Relaxed structures from a DFT study of Bi at the coincidence interface of Cu(111) with β-Si3N4(0001)

They can include metastable forms and reference structures, such as a clean host or a free molecule. Learned potentials proposed many of the starting structures, and made any amorphous part.

A periodic cell (BiCu59N32Si24), relaxed in r2SCAN with the first 23 atoms held:
116
Lattice="7.5849 0 0 -3.7924 6.5687 0 0 0 25.8632" pbc="T T T"
N 2.398 0.211 22.353
N 6.218 1.977 22.353
Si 0.215 2.674 22.405
N 0.006 4.386 22.438
N 2.779 4.402 22.353
Si -1.581 5.061 22.405
Si 1.384 5.423 22.405
Si 2.376 1.151 23.797
Si 5.415 1.488 23.797
N 1.024 2.183 23.835
N 3.799 2.197 23.798
Si 3.604 3.951 23.797
N -2.411 4.607 23.835
N 1.406 6.37 23.835
Cu 0.073 2.855 25.473
Cu -1.353 5.094 25.473
Cu 1.299 5.21 25.473
Cu 3.699 0.677 25.832
Cu 5.165 2.87 25.832
Cu 2.532 3.043 25.832
Cu 1.276 0.68 25.851
Cu 6.373 0.77 25.851
Cu 3.747 5.14 25.851
Cu -0.012 4.399 1.66
Cu 5.034 0.012 1.938
Cu 1.246 2.224 1.933
Cu -2.526 4.394 1.936
Cu 2.473 4.431 1.949
Cu -0.01 0.018 1.992
Cu -1.232 2.226 1.957
Cu 3.778 2.211 1.968
Cu -1.28 6.54 1.955
Cu -0.028 1.5 4.002
Cu 2.491 1.489 3.988
Cu 5.03 1.496 3.991
Cu -1.279 3.695 3.955
Cu 1.21 3.693 3.953
Cu 3.752 3.692 3.985
Cu -2.559 5.869 4
Cu -0.029 5.853 3.959
Cu 2.487 5.879 3.999
Cu 1.201 0.789 6.045
Cu 3.741 0.774 6.032
Cu 6.265 0.782 6.043
Cu -0.053 2.969 6.041
Cu 2.467 2.97 6.037
Cu 5.007 2.975 6.027
Cu -1.322 5.16 6.016
Cu 1.21 5.157 6.034
Cu 3.732 5.163 6.034
Cu -0.094 4.458 8.037
Cu 2.433 0.079 8.067
Cu 5.005 0.065 8.09
Cu 7.513 0.059 8.092
Cu 3.736 2.245 8.089
Cu 6.247 2.233 8.098
Cu 1.2 2.251 8.115
Cu 2.469 4.441 8.106
Cu 4.963 4.452 8.065
Cu -1.45 3.731 10.071
Cu -0.137 5.996 10.052
Cu -0.108 1.454 10.192
Cu 2.508 1.499 10.199
Cu 4.978 1.511 10.215
Cu 3.78 3.686 10.204
Cu -2.593 5.914 10.184
Cu 2.5 5.949 10.192
Bi 1.089 3.762 10.549
Cu 3.829 0.594 12.246
Cu 5.232 2.986 12.242
Cu 6.282 0.614 12.27
Cu 1.218 0.857 12.264
Cu 3.998 5.123 12.256
Cu 2.707 2.845 12.442
N 0.054 4.358 13.515
Si -1.587 4.984 13.636
Si 1.403 5.489 13.641
N 2.471 0.129 13.673
N 6.266 2.035 13.682
Si 0.309 2.619 13.66
N 2.764 4.412 13.683
N 3.812 2.19 15.001
Si 2.447 1.121 15.096
Si 5.412 1.524 15.094
Si 3.609 3.915 15.102
N -2.382 4.58 15.141
N 1.422 6.374 15.145
N 1.057 2.149 15.156
N 0.032 4.372 16.537
N 2.425 0.207 16.573
N 6.221 1.966 16.569
Si 0.222 2.656 16.58
N 2.814 4.392 16.569
Si -1.552 5.056 16.577
Si 1.413 5.408 16.575
Si 2.428 1.157 18.017
Si 5.395 1.504 18.015
N 1.024 2.168 18.032
N 3.811 2.19 17.999
Si 3.616 3.905 18.018
N -2.388 4.609 18.027
N 1.427 6.352 18.026
N 2.403 0.217 19.47
N 6.219 1.961 19.467
Si 0.215 2.666 19.481
N 0.017 4.38 19.479
N 2.803 4.397 19.465
Si -1.567 5.064 19.482
Si 1.4 5.411 19.48
Si 2.414 1.168 20.915
Si 5.386 1.504 20.913
N 1.016 2.182 20.932
N 3.803 2.194 20.934
Si 3.609 3.91 20.916
N -2.398 4.612 20.929
N 1.414 6.355 20.927

A periodic cell (BiCu59N32Si24), relaxed in r2SCAN with the first 23 atoms held:
116
Lattice="7.5849 0 0 -3.7924 6.5687 0 0 0 25.8632" pbc="T T T"
N 2.398 0.211 22.353
N 6.218 1.977 22.353
Si 0.215 2.674 22.405
N 0.006 4.386 22.438
N 2.779 4.402 22.353
Si -1.581 5.061 22.405
Si 1.384 5.423 22.405
Si 2.376 1.151 23.797
Si 5.415 1.488 23.797
N 1.024 2.183 23.835
N 3.799 2.197 23.798
Si 3.604 3.951 23.797
N -2.411 4.607 23.835
N 1.406 6.37 23.835
Cu 0.073 2.855 25.473
Cu -1.353 5.094 25.473
Cu 1.299 5.21 25.473
Cu 3.699 0.677 25.832
Cu 5.165 2.87 25.832
Cu 2.532 3.043 25.832
Cu 1.276 0.68 25.851
Cu 6.373 0.77 25.851
Cu 3.747 5.14 25.851
Cu -0.02 4.366 1.659
Cu 1.24 2.194 1.926
Cu 2.47 4.401 1.948
Cu 5.049 4.36 1.94
Cu -1.287 6.498 1.938
Cu 1.237 6.546 1.931
Cu -1.242 2.198 1.958
Cu 3.77 2.178 1.963
Cu 3.776 6.558 1.991
Cu 1.193 3.633 3.939
Cu -0.045 5.786 3.946
Cu -0.045 1.441 3.995
Cu 2.473 1.415 3.963
Cu 5.014 1.433 3.982
Cu -1.299 3.634 3.965
Cu 3.737 3.628 3.981
Cu -2.569 5.802 3.997
Cu 2.473 5.815 3.997
Cu 1.178 0.689 6.026
Cu 3.706 0.68 6.004
Cu 6.243 0.692 6.032
Cu -0.081 2.883 6.034
Cu 2.438 2.862 5.986
Cu 4.984 2.884 6.029
Cu -1.338 5.062 6.04
Cu 1.182 5.064 6.026
Cu 3.723 5.069 6.028
Cu 2.444 4.265 8.013
Cu 1.139 6.542 8.031
Cu 1.16 2.117 8.078
Cu 3.688 2.133 8.059
Cu 6.222 2.139 8.102
Cu -0.1 4.318 8.088
Cu 4.953 4.33 8.097
Cu -1.395 6.528 8.074
Cu 3.69 6.514 8.074
Cu -1.384 3.602 10.126
Cu -0.256 5.788 10.095
Cu -0.11 1.414 10.208
Cu 2.429 1.421 10.17
Cu 4.911 1.462 10.181
Cu 1.051 3.44 10.158
Cu 3.749 3.501 10.198
Cu -2.591 5.794 10.207
Bi 2.288 5.67 10.406
Cu 3.769 0.708 12.249
Cu 1.196 0.893 12.252
Cu 5.151 2.942 12.253
Cu 2.438 2.988 12.273
Cu 4.061 5.08 12.34
Cu 6.261 0.692 12.393
N 0.036 4.437 13.508
Si 0.319 2.71 13.644
Si -1.597 5.058 13.643
N 2.457 0.204 13.673
N 6.276 2.112 13.714
N 2.731 4.412 13.687
Si 1.397 5.525 13.673
N 3.824 2.227 15.024
Si 2.445 1.18 15.1
Si 5.42 1.569 15.118
N 1.06 2.215 15.147
Si 3.604 3.941 15.102
N -2.393 4.63 15.143
N 1.431 6.417 15.164
N 0.028 4.413 16.541
N 2.418 0.249 16.569
N 6.23 2.001 16.587
Si 0.228 2.699 16.581
N 2.811 4.42 16.573
Si -1.558 5.098 16.578
Si 1.414 5.44 16.587
Si 2.429 1.186 18.021
Si 5.399 1.531 18.026
N 1.029 2.201 18.033
N 3.815 2.215 18.007
Si 3.617 3.929 18.019
N -2.39 4.637 18.026
N 1.429 6.379 18.037
N 2.403 0.234 19.468
N 6.223 1.978 19.477
Si 0.217 2.685 19.485
N 0.017 4.398 19.482
N 2.803 4.413 19.468
Si -1.567 5.082 19.482
Si 1.401 5.427 19.484
Si 2.415 1.176 20.918
Si 5.386 1.512 20.916
N 1.019 2.192 20.933
N 3.804 2.202 20.937
Si 3.609 3.918 20.915
N -2.398 4.621 20.927
N 1.413 6.363 20.933

A periodic cell (BiCu59N32Si24), relaxed in r2SCAN with the first 23 atoms held:
116
Lattice="7.5849 0 0 -3.7924 6.5687 0 0 0 25.8632" pbc="T T T"
N 2.398 0.211 22.353
N 6.218 1.977 22.353
Si 0.215 2.674 22.405
N 0.006 4.386 22.438
N 2.779 4.402 22.353
Si -1.581 5.061 22.405
Si 1.384 5.423 22.405
Si 2.376 1.151 23.797
Si 5.415 1.488 23.797
N 1.024 2.183 23.835
N 3.799 2.197 23.798
Si 3.604 3.951 23.797
N -2.411 4.607 23.835
N 1.406 6.37 23.835
Cu 0.073 2.855 25.473
Cu -1.353 5.094 25.473
Cu 1.299 5.21 25.473
Cu 3.699 0.677 25.832
Cu 5.165 2.87 25.832
Cu 2.532 3.043 25.832
Cu 1.276 0.68 25.851
Cu 6.373 0.77 25.851
Cu 3.747 5.14 25.851
Cu 0.03 4.373 1.654
Cu -1.187 2.203 1.937
Cu 1.292 2.195 1.93
Cu -2.486 4.371 1.921
Cu 2.519 4.403 1.95
Cu -1.242 6.508 1.935
Cu 1.282 6.551 1.922
Cu 3.821 2.182 1.957
Cu -3.768 6.566 1.986
Cu -1.198 3.644 3.92
Cu 1.291 3.641 3.937
Cu 0.051 5.801 3.927
Cu 2.571 1.429 3.969
Cu 5.114 1.446 3.97
Cu 0.049 1.45 3.99
Cu 3.836 3.64 3.966
Cu -2.479 5.818 3.972
Cu 2.566 5.83 3.987
Cu 1.317 0.698 6.015
Cu 3.861 0.695 5.998
Cu 6.387 0.705 6.037
Cu 0.057 2.896 6.004
Cu 2.581 2.895 5.989
Cu 5.129 2.902 5.998
Cu -1.197 5.075 5.97
Cu 1.326 5.087 5.996
Cu 3.861 5.095 6.003
Cu 1.324 2.135 8.031
Cu 3.872 2.16 8.022
Cu -2.44 4.369 8.024
Cu 0.069 4.355 8.003
Cu 2.626 4.37 8.018
Cu -1.197 6.504 8.008
Cu -1.192 2.143 8.086
Cu -3.717 6.53 8.117
Cu 1.354 6.537 8.072
Cu 1.322 3.648 9.935
Cu 2.615 1.318 9.976
Cu 3.96 3.663 10.019
Cu -1.151 3.631 10.059
Cu 0.102 5.774 10.058
Cu 0.055 1.436 10.203
Cu 5.107 1.421 10.157
Cu -2.407 5.811 10.204
Cu 2.6 5.802 10.208
Bi 2.519 2.925 12.097
Cu 3.805 0.438 12.179
Cu 6.241 0.614 12.227
Cu 5.317 3.026 12.154
Cu 4.038 5.131 12.232
Cu 1.13 0.753 12.286
N 0.007 4.354 13.57
N 2.429 0.127 13.687
N 6.188 2.019 13.677
Si 0.196 2.628 13.714
Si -1.632 4.981 13.659
Si 1.293 5.558 13.676
N 2.749 4.628 13.751
N 3.734 2.248 15.004
Si 2.404 1.134 15.104
Si 5.33 1.568 15.111
Si 3.556 3.979 15.127
N 1.002 2.154 15.163
N -2.416 4.582 15.167
N 1.303 6.429 15.186
N 2.384 0.224 16.582
N 6.174 1.992 16.575
Si 0.18 2.673 16.595
N -0.005 4.387 16.561
N 2.768 4.439 16.594
Si -1.587 5.072 16.593
Si 1.358 5.442 16.598
Si 2.397 1.173 18.024
Si 5.36 1.528 18.028
N 0.992 2.179 18.037
N 3.775 2.212 18.003
Si 3.582 3.928 18.029
N -2.42 4.623 18.04
N 1.387 6.378 18.05
N 2.384 0.227 19.472
N 6.198 1.977 19.474
Si 0.194 2.678 19.489
N -0.003 4.391 19.488
N 2.78 4.412 19.479
Si -1.586 5.075 19.488
Si 1.378 5.425 19.493
Si 2.405 1.173 20.918
Si 5.375 1.512 20.92
N 1.007 2.186 20.93
N 3.792 2.2 20.935
Si 3.6 3.915 20.918
N -2.408 4.617 20.934
N 1.402 6.364 20.938

A periodic cell (BiCu59N32Si24), relaxed in r2SCAN with the first 23 atoms held:
116
Lattice="7.5849 0 0 -3.7924 6.5687 0 0 0 25.8632" pbc="T T T"
N 2.398 0.211 22.353
N 6.218 1.977 22.353
Si 0.215 2.674 22.405
N 0.006 4.386 22.438
N 2.779 4.402 22.353
Si -1.581 5.061 22.405
Si 1.384 5.423 22.405
Si 2.376 1.151 23.797
Si 5.415 1.488 23.797
N 1.024 2.183 23.835
N 3.799 2.197 23.798
Si 3.604 3.951 23.797
N -2.411 4.607 23.835
N 1.406 6.37 23.835
Cu 0.073 2.855 25.473
Cu -1.353 5.094 25.473
Cu 1.299 5.21 25.473
Cu 3.699 0.677 25.832
Cu 5.165 2.87 25.832
Cu 2.532 3.043 25.832
Cu 1.276 0.68 25.851
Cu 6.373 0.77 25.851
Cu 3.747 5.14 25.851
Cu 0.001 4.387 1.653
Cu -1.217 2.218 1.944
Cu 1.258 2.212 1.917
Cu -2.514 4.384 1.922
Cu 2.486 4.42 1.936
Cu -1.269 6.521 1.935
Cu 1.255 6.566 1.924
Cu 0.001 0.007 1.982
Cu 3.793 2.199 1.95
Cu 2.515 1.456 3.942
Cu -1.257 3.678 3.935
Cu 1.23 3.671 3.922
Cu -0.01 5.826 3.932
Cu -0.003 1.479 3.977
Cu 5.055 1.474 3.96
Cu 3.777 3.671 3.955
Cu -2.532 5.841 3.98
Cu 2.51 5.852 3.977
Cu 1.253 0.748 5.996
Cu 3.776 0.736 5.978
Cu 6.307 0.75 6
Cu -0.022 2.944 6.001
Cu 2.5 2.919 5.952
Cu 5.045 2.947 5.985
Cu -1.282 5.123 6.023
Cu 1.235 5.121 5.995
Cu 3.781 5.127 5.997
Cu 0.003 0.033 8.024
Cu 5.037 0.028 8.012
Cu 1.23 2.209 8.022
Cu 3.756 2.209 8.005
Cu 6.28 2.217 8.044
Cu 2.507 4.341 7.964
Cu 2.503 0.031 8.064
Cu -0.035 4.402 8.061
Cu 5.01 4.405 8.072
Cu 2.549 5.711 9.888
Cu 4.944 1.527 10.048
Cu -0.032 1.534 10.06
Cu 2.453 1.534 10.093
Cu 3.769 3.641 10.142
Cu -1.298 3.717 10.099
Cu 1.207 3.68 10.073
Cu -0.001 5.873 10.07
Cu -2.498 5.88 10.156
Bi 6.122 0.463 12.085
Cu 3.523 0.768 12.129
Cu 1.149 0.966 12.211
Cu 5.162 2.974 12.223
Cu 2.35 3.072 12.187
Cu 4.034 4.998 12.189
N -0.031 4.41 13.54
Si -1.672 5.04 13.628
N 2.389 0.184 13.664
Si 0.275 2.681 13.656
N 2.703 4.364 13.702
N 6.21 2.132 13.758
Si 1.335 5.378 13.827
Si 2.398 1.153 15.096
N 3.779 2.193 15.055
Si 3.571 3.906 15.116
N -2.438 4.616 15.147
Si 5.375 1.564 15.15
N 1.018 2.194 15.157
N 1.399 6.399 15.197
N 2.384 0.229 16.571
N 6.202 1.985 16.606
Si 0.2 2.682 16.592
N 0 4.399 16.55
N 2.78 4.402 16.589
Si -1.592 5.08 16.577
Si 1.387 5.423 16.629
Si 2.407 1.17 18.021
Si 5.377 1.522 18.046
N 1.009 2.188 18.038
N 3.792 2.2 18.018
Si 3.596 3.914 18.03
N -2.411 4.62 18.033
N 1.408 6.371 18.061
N 2.388 0.224 19.47
N 6.211 1.974 19.485
Si 0.206 2.677 19.491
N 0.004 4.389 19.486
N 2.789 4.405 19.479
Si -1.581 5.072 19.484
Si 1.387 5.417 19.502
Si 2.409 1.17 20.917
Si 5.378 1.51 20.925
N 1.014 2.187 20.933
N 3.797 2.197 20.938
Si 3.605 3.912 20.92
N -2.404 4.615 20.931
N 1.405 6.362 20.939

A periodic cell (BiCu59N32Si24), relaxed in r2SCAN with the first 23 atoms held:
116
Lattice="7.5849 0 0 -3.7924 6.5687 0 0 0 25.8632" pbc="T T T"
N 2.398 0.211 22.353
N 6.218 1.977 22.353
Si 0.215 2.674 22.405
N 0.006 4.386 22.438
N 2.779 4.402 22.353
Si -1.581 5.061 22.405
Si 1.384 5.423 22.405
Si 2.376 1.151 23.797
Si 5.415 1.488 23.797
N 1.024 2.183 23.835
N 3.799 2.197 23.798
Si 3.604 3.951 23.797
N -2.411 4.607 23.835
N 1.406 6.37 23.835
Cu 0.073 2.855 25.473
Cu -1.353 5.094 25.473
Cu 1.299 5.21 25.473
Cu 3.699 0.677 25.832
Cu 5.165 2.87 25.832
Cu 2.532 3.043 25.832
Cu 1.276 0.68 25.851
Cu 6.373 0.77 25.851
Cu 3.747 5.14 25.851
Cu 0.017 4.384 1.656
Cu -1.2 2.211 1.94
Cu 1.275 2.206 1.93
Cu -2.498 4.38 1.924
Cu -1.255 6.52 1.947
Cu 1.271 6.562 1.931
Cu 0.013 0.003 1.993
Cu 3.808 2.193 1.961
Cu 2.506 4.415 1.952
Cu -1.224 3.662 3.929
Cu 1.263 3.662 3.941
Cu 0.025 5.816 3.938
Cu 0.019 1.47 3.994
Cu 2.542 1.454 3.973
Cu 5.088 1.463 3.975
Cu 3.807 3.662 3.975
Cu -2.508 5.83 3.99
Cu 2.538 5.845 4.007
Cu 1.272 0.728 6.017
Cu 3.82 0.718 5.994
Cu 0.013 2.933 6.012
Cu 2.539 2.932 6.003
Cu 5.093 2.935 5.996
Cu -1.238 5.095 5.992
Cu 1.282 5.109 6.037
Cu 3.813 5.115 6.044
Cu 6.343 0.731 6.05
Cu 1.245 2.205 8.007
Cu 3.858 2.213 7.98
Cu -1.252 6.517 7.99
Cu 5.095 0.003 8.095
Cu -1.235 2.178 8.094
Cu -2.504 4.386 8.077
Cu 0.021 4.385 8.069
Cu 2.568 4.405 8.104
Cu -3.773 6.566 8.132
Cu -1.218 3.657 10.105
Cu 1.252 3.721 10.112
Cu 0.089 5.753 10.139
Bi 2.579 1.461 10.23
Cu 5.167 1.467 10.193
Cu 3.887 3.711 10.199
Cu -2.514 5.757 10.243
Cu 2.551 5.829 10.242
Cu -0.057 1.472 10.257
Cu 5.218 3.007 12.233
Cu 6.268 0.615 12.274
Cu 2.363 3.067 12.331
Cu 3.949 5.103 12.276
Cu 3.893 0.52 12.362
Cu 1.115 0.838 12.384
N -0.009 4.385 13.546
N 2.438 0.153 13.694
N 6.222 2.048 13.684
Si 0.261 2.659 13.661
N 2.706 4.437 13.695
Si -1.643 5.009 13.652
Si 1.341 5.504 13.667
N 3.779 2.208 15.012
Si 2.41 1.151 15.109
Si 5.377 1.543 15.106
Si 3.564 3.925 15.108
N 1.018 2.176 15.159
N -2.434 4.604 15.153
N 1.391 6.394 15.166
N -0.003 4.391 16.549
N 2.392 0.226 16.578
N 6.192 1.984 16.577
Si 0.192 2.676 16.587
N 2.777 4.401 16.58
Si -1.587 5.075 16.582
Si 1.381 5.423 16.589
Si 2.404 1.17 18.023
Si 5.373 1.517 18.024
N 1.002 2.183 18.034
N 3.789 2.201 18.007
Si 3.591 3.915 18.022
N -2.415 4.622 18.033
N 1.406 6.365 18.039
N 2.387 0.224 19.471
N 6.205 1.971 19.472
Si 0.2 2.676 19.486
N 0.001 4.389 19.484
N 2.786 4.404 19.474
Si -1.583 5.072 19.483
Si 1.385 5.419 19.487
Si 2.407 1.171 20.916
Si 5.378 1.509 20.917
N 1.01 2.186 20.931
N 3.795 2.198 20.937
Si 3.602 3.913 20.916
N -2.405 4.616 20.932
N 1.406 6.36 20.934

A slab (BiCu59N32Si24), relaxed in r2SCAN with the first 23 atoms held:
116
Lattice="7.5849 0 0 -3.7924 6.5687 0 0 0 37.65" pbc="T T F"
N 2.398 0.211 15.464
N 6.218 1.977 15.464
Si 0.215 2.674 15.516
N 0.006 4.386 15.549
N 2.779 4.402 15.464
Si -1.581 5.061 15.516
Si 1.384 5.423 15.516
Si 2.376 1.151 16.909
Si 5.415 1.488 16.909
N 1.024 2.183 16.947
N 3.798 2.197 16.91
Si 3.604 3.951 16.909
N -2.411 4.607 16.947
N 1.406 6.37 16.947
Cu 0.073 2.856 18.585
Cu -1.353 5.094 18.585
Cu 1.298 5.21 18.585
Cu 3.698 0.677 18.944
Cu 5.165 2.87 18.944
Cu 2.532 3.043 18.944
Cu 1.276 0.68 18.962
Cu 6.373 0.77 18.962
Cu 3.747 5.14 18.962
N 0.006 4.386 6.496
N 2.367 0.26 6.712
N 6.191 1.925 6.712
N 2.837 4.405 6.712
Si -0.025 2.71 6.966
Si 1.473 5.197 6.966
Si -1.43 5.251 6.966
Si 2.404 1.184 8.116
Si 5.373 1.495 8.116
Si 3.619 3.911 8.116
N 3.798 2.197 8.157
N 1.031 2.269 8.218
N -2.34 4.557 8.218
N 1.327 6.332 8.218
N 2.35 0.248 9.64
N 6.21 1.916 9.64
N 0.006 4.386 9.644
N 2.835 4.425 9.64
Si 0.184 2.659 9.695
Si -1.579 5.095 9.695
Si 1.413 5.404 9.695
Si 2.412 1.17 11.1
Si 5.38 1.509 11.1
N 1.013 2.193 11.131
N 3.798 2.197 11.111
Si 3.603 3.91 11.1
N -2.397 4.61 11.131
N 1.402 6.355 11.131
N 2.387 0.226 12.563
N 6.211 1.96 12.563
Si 0.203 2.672 12.588
N 0.006 4.386 12.589
N 2.797 4.404 12.563
Si -1.577 5.072 12.588
Si 1.392 5.414 12.588
Si 2.409 1.169 14.017
Si 5.383 1.508 14.017
N 1.01 2.185 14.037
N 3.798 2.197 14.043
Si 3.603 3.913 14.017
N -2.403 4.617 14.037
N 1.41 6.357 14.037
Cu 0.002 4.386 20.646
Cu -1.219 2.216 20.941
Cu 1.26 2.21 20.929
Cu -2.516 4.382 20.927
Cu 2.491 4.417 20.943
Cu -1.27 6.529 20.939
Cu 1.255 6.566 20.926
Cu 0.004 0.007 20.983
Cu 3.796 2.197 20.958
Cu -0.006 1.476 23.008
Cu 2.516 1.46 22.988
Cu 5.061 1.47 22.987
Cu -1.256 3.672 22.959
Cu 1.235 3.67 22.959
Cu 3.777 3.669 22.991
Cu -2.53 5.842 23.01
Cu -0.009 5.829 22.956
Cu 2.514 5.852 23.006
Cu 3.781 0.735 25.029
Cu 2.501 2.934 25.037
Cu 5.045 2.939 25.031
Cu 1.24 5.124 25.05
Cu 1.244 0.744 25.063
Cu 6.306 0.74 25.068
Cu -0.017 2.939 25.053
Cu -1.274 5.116 25.067
Cu 3.779 5.126 25.063
Cu 2.51 0.019 27.109
Cu 5.03 0.014 27.114
Cu 7.564 0.014 27.139
Cu 1.233 2.211 27.12
Cu 3.767 2.203 27.083
Cu 6.296 2.207 27.107
Cu -0.016 4.388 27.147
Cu 2.497 4.398 27.108
Cu 5.034 4.388 27.117
Cu 2.479 1.483 29.142
Cu 5.021 1.478 29.142
Cu 3.745 3.675 29.138
Cu -0.044 1.506 29.185
Cu -1.28 3.67 29.198
Cu 1.226 3.673 29.239
Cu -2.52 5.834 29.17
Cu -0.028 5.84 29.196
Cu 2.469 5.85 29.181
Cu 1.206 0.688 31.142
Cu 6.275 0.746 31.138
Cu 3.751 0.797 31.129
Cu 4.971 2.915 31.128
Cu 3.796 5.164 31.138
Bi 2.265 3.059 31.76

A slab (BiCu59N32Si24), relaxed in r2SCAN with the first 23 atoms held:
116
Lattice="7.5849 0 0 -3.7924 6.5687 0 0 0 37.65" pbc="T T F"
N 2.398 0.211 15.464
N 6.218 1.977 15.464
Si 0.215 2.674 15.516
N 0.006 4.386 15.549
N 2.779 4.402 15.464
Si -1.581 5.061 15.516
Si 1.384 5.423 15.516
Si 2.376 1.151 16.909
Si 5.415 1.488 16.909
N 1.024 2.183 16.947
N 3.798 2.197 16.91
Si 3.604 3.951 16.909
N -2.411 4.607 16.947
N 1.406 6.37 16.947
Cu 0.073 2.856 18.585
Cu -1.353 5.094 18.585
Cu 1.298 5.21 18.585
Cu 3.698 0.677 18.944
Cu 5.165 2.87 18.944
Cu 2.532 3.043 18.944
Cu 1.276 0.68 18.962
Cu 6.373 0.77 18.962
Cu 3.747 5.14 18.962
N 0.006 4.386 6.497
N 2.367 0.26 6.713
N 6.191 1.925 6.713
N 2.837 4.405 6.713
Si -0.025 2.71 6.967
Si 1.473 5.198 6.967
Si -1.43 5.251 6.967
Si 2.404 1.184 8.116
Si 5.373 1.495 8.116
Si 3.619 3.911 8.116
N 3.798 2.197 8.157
N 1.031 2.269 8.219
N -2.34 4.557 8.219
N 1.327 6.332 8.219
N 2.35 0.248 9.641
N 6.21 1.916 9.641
N 0.006 4.386 9.645
N 2.835 4.425 9.641
Si 0.184 2.659 9.695
Si -1.579 5.095 9.695
Si 1.413 5.404 9.695
Si 2.412 1.171 11.101
Si 5.38 1.509 11.101
N 1.013 2.193 11.132
N 3.798 2.197 11.111
Si 3.603 3.911 11.101
N -2.397 4.611 11.132
N 1.402 6.355 11.132
N 2.387 0.226 12.563
N 6.211 1.96 12.563
Si 0.203 2.672 12.588
N 0.006 4.386 12.589
N 2.797 4.404 12.563
Si -1.577 5.073 12.588
Si 1.392 5.414 12.588
Si 2.41 1.169 14.017
Si 5.383 1.508 14.017
N 1.011 2.185 14.038
N 3.798 2.197 14.043
Si 3.603 3.913 14.017
N -2.403 4.617 14.038
N 1.41 6.357 14.038
Cu 0.001 4.383 20.652
Cu -1.22 2.213 20.941
Cu 1.261 2.207 20.924
Cu -2.518 4.38 20.927
Cu 2.49 4.415 20.937
Cu -1.27 6.526 20.939
Cu 1.255 6.565 20.927
Cu 0.002 0.006 20.985
Cu 3.794 2.194 20.956
Cu -0.005 1.474 23.01
Cu 2.515 1.456 22.987
Cu 5.06 1.465 22.989
Cu -1.256 3.666 22.957
Cu 1.24 3.663 22.95
Cu 3.774 3.663 22.989
Cu -2.533 5.838 23.007
Cu -0.008 5.824 22.956
Cu 2.512 5.844 23.007
Cu 3.782 0.73 25.029
Cu -0.008 2.934 25.049
Cu 2.504 2.925 25.049
Cu 5.044 2.931 25.029
Cu -1.277 5.11 25.049
Cu 1.243 5.108 25.046
Cu 1.243 0.737 25.062
Cu 6.309 0.731 25.066
Cu 3.778 5.12 25.062
Cu 2.506 0.005 27.093
Cu 1.23 2.191 27.128
Cu 3.775 2.188 27.093
Cu 6.303 2.2 27.097
Cu -0.024 4.384 27.123
Cu 2.503 4.397 27.117
Cu 5.035 4.387 27.102
Cu 1.243 6.566 27.105
Cu 7.558 0.008 27.16
Cu 2.494 1.45 29.127
Cu 5.06 1.445 29.125
Cu 3.773 3.662 29.124
Cu -0.049 1.5 29.24
Cu -1.277 3.667 29.172
Cu 1.225 3.662 29.177
Cu -2.523 5.829 29.176
Cu -0.03 5.823 29.171
Cu 2.466 5.839 29.24
Cu 1.322 0.722 31.15
Cu 3.745 0.732 31.121
Cu 2.559 2.888 31.114
Cu 5.021 2.918 31.119
Cu 3.834 5.03 31.148
Bi 6.324 0.684 31.82
